Relaxed structures from a DFT study of these cases:
- pseudomorphic Os on Ni(100)
- Os (P63/mmc)

They can include metastable forms and reference structures, such as a clean host or a free molecule. Learned potentials proposed many of the starting structures, and made any amorphous part.

Whole layers (Ni9Os, net moment 6.5 μB), relaxed in r2SCAN+rVV10 with the first 2 atoms held:
10
Lattice="2.4508 0 0 0 2.4508 0 0 0 35.9" pbc="T T F"
Ni 0 0 2
Ni 1.225 1.225 3.733
Ni 0 0 5.478
Ni 1.225 1.225 7.212
Ni 0 0 8.944
Ni 1.225 1.225 10.678
Ni 0 0 12.411
Ni 1.225 1.225 14.136
Ni 0 0 15.909
Os 1.225 1.225 17.803

Whole layers (Ni9Os, net moment 5.2 μB), relaxed in PBEsol with the first 2 atoms held:
10
Lattice="2.4489 0 0 0 2.4489 0 0 0 35.872" pbc="T T F"
Ni 0 0 1.998
Ni 1.224 1.224 3.73
Ni 0 0 5.468
Ni 1.224 1.224 7.201
Ni 0 0 8.933
Ni 1.224 1.224 10.663
Ni 0 0 12.394
Ni 1.224 1.224 14.118
Ni 0 0 15.898
Os 1.224 1.224 17.767

Whole layers (Ni9Os, net moment 5.2 μB), relaxed in rev-vdW-DF2 with the first 2 atoms held:
10
Lattice="2.473 0 0 0 2.473 0 0 0 36.2253" pbc="T T F"
Ni 0 0 2.018
Ni 1.236 1.236 3.767
Ni 0 0 5.522
Ni 1.236 1.236 7.273
Ni 0 0 9.023
Ni 1.236 1.236 10.77
Ni 0 0 12.519
Ni 1.236 1.236 14.26
Ni 0 0 16.056
Os 1.236 1.236 17.939

Whole layers (Ni9Os, net moment 5.5 μB), relaxed in RPBE with the first 2 atoms held:
10
Lattice="2.5128 0 0 0 2.5128 0 0 0 36.8083" pbc="T T F"
Ni 0 0 2.051
Ni 1.256 1.256 3.827
Ni 0 0 5.611
Ni 1.256 1.256 7.389
Ni 0 0 9.166
Ni 1.256 1.256 10.942
Ni 0 0 12.718
Ni 1.256 1.256 14.486
Ni 0 0 16.318
Os 1.256 1.256 18.196

Whole layers (Ni9Os2, net moment 6.6 μB), relaxed in r2SCAN+rVV10 with the first 2 atoms held:
11
Lattice="2.4508 0 0 0 2.4508 0 0 0 35.9" pbc="T T F"
Ni 0 0 2
Ni 1.225 1.225 3.733
Ni 0 0 5.477
Ni 1.225 1.225 7.21
Ni 0 0 8.94
Ni 1.225 1.225 10.673
Ni 0 0 12.405
Ni 1.226 1.226 14.124
Ni 0 0 15.897
Os 1.226 1.226 17.807
Os 0 0 19.824

Whole layers (Ni9Os2, net moment 5.3 μB), relaxed in PBEsol with the first 2 atoms held:
11
Lattice="2.4489 0 0 0 2.4489 0 0 0 35.872" pbc="T T F"
Ni 0 0 1.998
Ni 1.224 1.224 3.73
Ni 0 0 5.468
Ni 1.224 1.224 7.202
Ni 2.448 2.448 8.934
Ni 1.224 1.224 10.666
Ni 2.448 2.448 12.395
Ni 1.223 1.223 14.117
Ni 2.448 2.448 15.894
Os 1.223 1.223 17.78
Os 2.448 2.448 19.801

Whole layers (Ni9Os2, net moment 5.3 μB), relaxed in rev-vdW-DF2 with the first 2 atoms held:
11
Lattice="2.473 0 0 0 2.473 0 0 0 36.2253" pbc="T T F"
Ni 0 0 2.018
Ni 1.236 1.236 3.767
Ni 0 0 5.522
Ni 1.236 1.236 7.273
Ni 0 0 9.022
Ni 1.236 1.236 10.771
Ni 0 0 12.518
Ni 1.236 1.236 14.257
Ni 0 0 16.05
Os 1.236 1.236 17.949
Os 0 0 19.976

Whole layers (Ni9Os2, net moment 5.7 μB), relaxed in RPBE with the first 2 atoms held:
11
Lattice="2.5128 0 0 0 2.5128 0 0 0 36.8083" pbc="T T F"
Ni 0 0 2.051
Ni 1.256 1.256 3.827
Ni 0 0 5.612
Ni 1.256 1.256 7.392
Ni 0 0 9.168
Ni 1.256 1.256 10.946
Ni 0 0 12.722
Ni 1.256 1.256 14.486
Ni 0 0 16.311
Os 1.256 1.256 18.227
Os 0 0 20.224

Whole layers (Ni9Os3, net moment 6.5 μB), relaxed in r2SCAN+rVV10 with the first 2 atoms held:
12
Lattice="2.4508 0 0 0 2.4508 0 0 0 35.9" pbc="T T F"
Ni 0 0 2
Ni 1.225 1.225 3.733
Ni 0 0 5.478
Ni 1.226 1.226 7.212
Ni 0 0 8.943
Ni 1.226 1.226 10.678
Ni 0 0 12.411
Ni 1.226 1.226 14.13
Ni 0 0 15.901
Os 1.226 1.226 17.823
Os 0 0 19.871
Os 1.226 1.226 21.938

Whole layers (Ni9Os3, net moment 5.1 μB), relaxed in PBEsol with the first 2 atoms held:
12
Lattice="2.4489 0 0 0 2.4489 0 0 0 35.872" pbc="T T F"
Ni 0 0 1.998
Ni 1.224 1.224 3.73
Ni 0 0 5.467
Ni 1.224 1.224 7.201
Ni 0 0 8.933
Ni 1.224 1.224 10.664
Ni 0 0 12.394
Ni 1.224 1.224 14.115
Ni 2.449 2.449 15.891
Os 1.224 1.224 17.787
Os 2.449 2.449 19.833
Os 1.224 1.224 21.89

Whole layers (Ni9Os3, net moment 5.1 μB), relaxed in rev-vdW-DF2 with the first 2 atoms held:
12
Lattice="2.473 0 0 0 2.473 0 0 0 36.2253" pbc="T T F"
Ni 0 0 2.018
Ni 1.236 1.236 3.767
Ni 0 0 5.523
Ni 1.236 1.236 7.274
Ni 0 0 9.024
Ni 1.236 1.236 10.773
Ni 2.473 2.473 12.52
Ni 1.236 1.236 14.258
Ni 2.473 2.473 16.051
Os 1.236 1.236 17.96
Os 2.472 2.472 20.01
Os 1.236 1.236 22.075

Whole layers (Ni9Os3, net moment 5.4 μB), relaxed in RPBE with the first 2 atoms held:
12
Lattice="2.5128 0 0 0 2.5128 0 0 0 36.8083" pbc="T T F"
Ni 0 0 2.051
Ni 1.256 1.256 3.827
Ni 0 0 5.612
Ni 1.256 1.256 7.391
Ni 0 0 9.169
Ni 1.256 1.256 10.946
Ni 0 0 12.722
Ni 1.256 1.256 14.486
Ni 0 0 16.311
Os 1.256 1.256 18.229
Os 0 0 20.271
Os 1.257 1.257 22.311

Whole layers (Ni9Os, net moment 6.5 μB), relaxed in r2SCAN+rVV10 with the first 2 atoms held:
10
Lattice="2.4508 0 0 0 2.4508 0 0 0 35.9" pbc="T T F"
Ni 0 0 2
Ni 1.225 1.225 3.733
Ni 0 0 5.478
Ni 1.225 1.225 7.211
Ni 0 0 8.945
Ni 1.225 1.225 10.675
Ni 0 0 12.399
Ni 1.225 1.225 14.173
Os 0 0 16.1
Ni 1.225 1.225 17.924

Whole layers (Ni9Os, net moment 4.7 μB), relaxed in PBEsol with the first 2 atoms held:
10
Lattice="2.4489 0 0 0 2.4489 0 0 0 35.872" pbc="T T F"
Ni 0 0 1.998
Ni 1.224 1.224 3.73
Ni 0 0 5.468
Ni 1.224 1.224 7.202
Ni 0 0 8.935
Ni 1.224 1.224 10.662
Ni 0 0 12.389
Ni 1.224 1.224 14.159
Os 0 0 16.056
Ni 1.224 1.224 17.868

Whole layers (Ni9Os, net moment 4.7 μB), relaxed in rev-vdW-DF2 with the first 2 atoms held:
10
Lattice="2.473 0 0 0 2.473 0 0 0 36.2253" pbc="T T F"
Ni 0 0 2.018
Ni 1.236 1.236 3.767
Ni 0 0 5.522
Ni 1.236 1.236 7.274
Ni 0 0 9.024
Ni 1.236 1.236 10.767
Ni 0 0 12.512
Ni 1.236 1.236 14.298
Os 0 0 16.207
Ni 1.236 1.236 18.033

Whole layers (Ni9Os, net moment 5.3 μB), relaxed in RPBE with the first 2 atoms held:
10
Lattice="2.5128 0 0 0 2.5128 0 0 0 36.8083" pbc="T T F"
Ni 0 0 2.051
Ni 1.256 1.256 3.827
Ni 0 0 5.611
Ni 1.256 1.256 7.39
Ni 0 0 9.168
Ni 1.256 1.256 10.94
Ni 0 0 12.71
Ni 1.256 1.256 14.532
Os 0 0 16.455
Ni 1.256 1.256 18.277
